Relaxed structures: SbIn2Bi3

In SbIn2Bi3, one In atom in 8 was replaced by Si or Ge. All runs used one cell of 24 atoms, in which the atoms and the lattice relaxed.

SbIn2Bi3 (P-6m2), relaxed in PBE (VASP):
{"group": "P-6m2", "cell": {"a": 4.33, "c": 11.958}, "sites": [["Bi", "1e", "2/3", "1/3", 0], ["Bi", "2g", 0, 0, 0.3313], ["In", "2h", "1/3", "2/3", 0.1598], ["Sb", "1d", "1/3", "2/3", 0.5]]}

Si substituting for In in SbIn2Bi3 (P-6m2), 1 in 8, relaxed in PBE (VASP):
{"group": "P3m1", "cell": {"a": 8.54, "c": 12.047}, "sites": [["Bi", "1b", "1/3", "2/3", 0.3285], ["Bi", "1b", "1/3", "2/3", 0.6494], ["Bi", "1c", "2/3", "1/3", 0.9649], ["Bi", "3d", 0.1548, 0.3096, 0.0214], ["Bi", "3d", 0.3066, 0.1533, 0.3243], ["Bi", "3d", 0.3494, 0.1747, 0.6714], ["In", "1a", 0, 0, 0.8363], ["In", "3d", 0.0405, 0.5202, 0.8444], ["In", "3d", 0.5159, 0.0319, 0.1566], ["Sb", "1a", 0, 0, 0.5326], ["Sb", "3d", 0.5035, 0.007, 0.4873], ["Si", "1a", 0, 0, 0.1722]]}

Ge substituting for In in SbIn2Bi3 (P-6m2), 1 in 8, relaxed in PBE (VASP):
{"group": "P3m1", "cell": {"a": 8.576, "c": 12.041}, "sites": [["Bi", "1b", "1/3", "2/3", 0.333], ["Bi", "1b", "1/3", "2/3", 0.6561], ["Bi", "1c", "2/3", "1/3", 0.9666], ["Bi", "3d", 0.1666, 0.3333, 0.0182], ["Bi", "3d", 0.3021, 0.1511, 0.3288], ["Bi", "3d", 0.3493, 0.1746, 0.6735], ["Ge", "1a", 0, 0, 0.1508], ["In", "1a", 0, 0, 0.8453], ["In", "3d", 0.0324, 0.5162, 0.8391], ["In", "3d", 0.5198, 0.0396, 0.1604], ["Sb", "1a", 0, 0, 0.5366], ["Sb", "3d", 0.505, 0.01, 0.4839]]}
